Relaxed crystal structures

Sr2ZnReO6 (I4/m), relaxed in PBE:
{"group": "I4/m", "cell": {"a": 5.608, "c": 8.109}, "sites": [["Sr", "4d", 0, 0.5, 0.25], ["Zn", "2a", 0, 0, 0], ["Re", "2b", 0, 0, 0.5], ["O", "4e", 0, 0, 0.2607], ["O", "8h", 0.2175, 0.3053, 0]]}

La2NiMnO6 (I4/m), relaxed in PBE:
{"group": "I4/m", "cell": {"a": 5.46, "c": 7.861}, "sites": [["La", "4d", 0, 0.5, 0.25], ["Mn", "2a", 0, 0, 0], ["Ni", "2b", 0, 0, 0.5], ["O", "4e", 0, 0, 0.2436], ["O", "8h", 0.1916, 0.2946, 0]]}

La2MgMnO6 (I4/m), relaxed in PBE:
{"group": "I4/m", "cell": {"a": 5.489, "c": 7.866}, "sites": [["La", "4d", 0, 0.5, 0.25], ["Mn", "2a", 0, 0, 0], ["Mg", "2b", 0, 0, 0.5], ["O", "4e", 0, 0, 0.2413], ["O", "8h", 0.1882, 0.2929, 0]]}

LiLa2FeO6 (I4/m), relaxed in PBE:
{"group": "I4/m", "cell": {"a": 5.424, "c": 7.774}, "sites": [["La", "4d", 0, 0.5, 0.25], ["Fe", "2a", 0, 0, 0], ["Li", "2b", 0, 0, 0.5], ["O", "4e", 0, 0, 0.2381], ["O", "8h", 0.1916, 0.2841, 0]]}

Sr2MnPtO6 (I4/m), relaxed in PBE:
{"group": "I4/m", "cell": {"a": 5.466, "c": 8.08}, "sites": [["Sr", "4d", 0, 0.5, 0.25], ["Mn", "2a", 0, 0, 0], ["Pt", "2b", 0, 0, 0.5], ["O", "4e", 0, 0, 0.2456], ["O", "8h", 0.1906, 0.2946, 0]]}

La2CrRhO6 (I4/m), relaxed in PBE:
{"group": "I4/m", "cell": {"a": 5.517, "c": 8.022}, "sites": [["La", "4d", 0, 0.5, 0.25], ["Cr", "2a", 0, 0, 0], ["Rh", "2b", 0, 0, 0.5], ["O", "4e", 0, 0, 0.2459], ["O", "8h", 0.1816, 0.3083, 0]]}

Bi2NiMnO6 (I4/m), relaxed in PBE:
{"group": "I4/m", "cell": {"a": 5.431, "c": 7.865}, "sites": [["Bi", "4d", 0, 0.5, 0.25], ["Mn", "2a", 0, 0, 0], ["Ni", "2b", 0, 0, 0.5], ["O", "4e", 0, 0, 0.2435], ["O", "8h", 0.1817, 0.3037, 0]]}

La2MnAlO6 (I4/m), relaxed in PBE:
{"group": "I4/m", "cell": {"a": 5.367, "c": 8.115}, "sites": [["La", "4d", 0, 0.5, 0.25], ["Mn", "2a", 0, 0, 0], ["Al", "2b", 0, 0, 0.5], ["O", "4e", 0, 0, 0.2689], ["O", "8h", 0.2, 0.2989, 0]]}

La2MnGaO6 (I4/m), relaxed in PBE:
{"group": "I4/m", "cell": {"a": 5.466, "c": 8.139}, "sites": [["La", "4d", 0, 0.5, 0.25], ["Mn", "2a", 0, 0, 0], ["Ga", "2b", 0, 0, 0.5], ["O", "4e", 0, 0, 0.2624], ["O", "8h", 0.1863, 0.3018, 0]]}

La2MgFeO6 (I4/m), relaxed in PBE:
{"group": "I4/m", "cell": {"a": 5.467, "c": 7.827}, "sites": [["La", "4d", 0, 0.5, 0.25], ["Fe", "2a", 0, 0, 0], ["Mg", "2b", 0, 0, 0.5], ["O", "4e", 0, 0, 0.2404], ["O", "8h", 0.1917, 0.2889, 0]]}
